Relaxed structures from a DFT study of a free-standing (111) film of 5 cation layers cut from polar orthorhombic (Pca21) Hf0.5Zr0.5O2; polar axis c, Hf and Zr in alternate planes, at -1.5% biaxial strain, with 1 × (OH⁻ added on the positive face and H⁺ added on the negative face) per 44 Å² cell

They can include metastable forms, forms that only their symmetry keeps from distorting, and reference structures, such as a clean host or a free molecule. Many lattices were held, and may come from another functional. Learned potentials proposed many of the starting structures, and made any amorphous part.

A film (2 H, 10 Hf, 41 O and 10 Zr atoms), relaxed in r2SCAN+rVV10:
63
Lattice="7.0347 0 0 3.4883 6.2599 0 0 0 30.1" pbc="T T F"
H 5.618 5.268 7.024
O 5.611 4.529 7.641
O 0.664 0.361 8.096
O 8.566 5.606 8.119
O 3.595 2.521 8.273
Zr 3.544 4.78 8.771
Hf 5.177 1.25 9.046
Zr 1.793 1.701 9.061
O 6.761 2.565 9.075
Hf 7.056 4.586 9.186
O 3.307 0.319 9.686
O 8.953 3.69 9.861
O 4.962 4.644 10.16
O 6.21 0.039 10.352
O 4.532 2.064 10.962
O 1.547 1.402 11.1
O 7.136 4.582 11.372
Zr 3.439 0.463 11.859
Hf 8.672 3.317 12.036
Zr 5.258 3.659 11.982
Hf 7.049 0.243 12.163
O 3.273 4.445 12.3
O 6.843 2.282 12.666
O 5.382 5.699 12.875
O 5.077 0.247 13.009
O 2.789 2.004 13.245
O 8.029 4.043 13.979
O 5.063 3.385 14.101
O 7.143 0.311 14.412
Zr 6.923 2.441 14.834
Hf 5.137 5.29 15.019
Zr 8.775 5.65 14.966
Hf 3.515 2.238 15.139
O 3.303 0.169 15.195
O 3.3 4.268 15.66
O 5.363 1.433 15.852
O 1.553 2.203 15.969
O 6.309 4.006 16.231
O 4.536 5.998 16.977
O 8.58 5.402 17.097
O 3.6 2.303 17.394
Zr 3.389 4.437 17.808
Zr 1.756 1.36 17.951
Hf 5.13 1.041 18.056
Hf 7.02 4.251 18.106
O 6.806 2.159 18.166
O 6.795 6.251 18.664
O 8.855 3.429 18.816
O 5.067 4.14 18.934
O 9.848 5.995 19.23
O 4.506 1.745 19.988
O 1.546 1.156 20.065
O 7.117 4.329 20.383
Zr 3.411 0.138 20.913
Hf 8.579 2.98 20.904
Zr 5.23 3.452 20.882
Hf 6.911 0.014 21.13
O 3.218 4.084 21.198
O 6.764 2.142 21.659
O 5.195 5.431 21.724
O 8.565 6.117 21.935
O 2.657 1.71 22.269
H 3.1 1.975 23.076

A film (2 H, 10 Hf, 41 O and 10 Zr atoms), relaxed in r2SCAN+rVV10:
63
Lattice="7.0347 0 0 3.4883 6.2599 0 0 0 30.1" pbc="T T F"
H 5.62 5.27 7.007
O 5.612 4.53 7.624
O 0.664 0.363 8.08
O 8.568 5.607 8.104
O 3.597 2.522 8.257
Zr 3.544 4.781 8.755
Hf 5.178 1.251 9.03
Zr 1.794 1.702 9.045
O 6.762 2.567 9.059
Hf 7.057 4.587 9.169
O 3.308 0.321 9.669
O 8.954 3.691 9.845
O 4.962 4.645 10.143
O 6.21 0.04 10.336
O 4.533 2.065 10.946
O 1.547 1.403 11.084
O 7.136 4.583 11.355
Zr 3.44 0.463 11.842
Hf 8.672 3.318 12.019
Zr 5.259 3.661 11.966
Hf 7.049 0.243 12.147
O 3.274 4.446 12.283
O 6.843 2.283 12.65
O 5.382 5.7 12.858
O 5.077 0.248 12.993
O 2.79 2.005 13.228
O 8.03 4.042 13.963
O 5.063 3.385 14.084
O 7.142 0.309 14.398
Zr 6.922 2.44 14.817
Hf 5.138 5.288 15.003
Zr 8.775 5.648 14.952
Hf 3.513 2.238 15.121
O 3.303 0.169 15.179
O 3.302 4.266 15.649
O 5.361 1.433 15.835
O 1.553 2.201 15.947
O 6.31 4.004 16.213
O 4.546 5.991 16.962
O 8.579 5.402 17.078
O 3.598 2.302 17.384
Zr 3.391 4.436 17.8
Zr 1.754 1.36 17.928
Hf 5.131 1.039 18.033
O 6.805 2.158 18.138
Hf 7.013 4.249 18.09
O 6.805 6.251 18.658
O 8.846 3.433 18.795
O 5.069 4.137 18.932
O 9.852 6.001 19.197
O 1.547 1.158 20.028
O 4.524 1.742 19.991
O 7.107 4.314 20.378
Zr 3.421 0.137 20.891
Hf 8.587 2.978 20.884
Zr 5.229 3.444 20.893
Hf 6.914 0.008 21.1
O 3.238 4.088 21.121
O 6.796 2.125 21.667
O 5.204 5.462 21.744
O 8.579 6.074 21.9
O 2.758 1.772 22.255
H 2.441 1.424 23.093
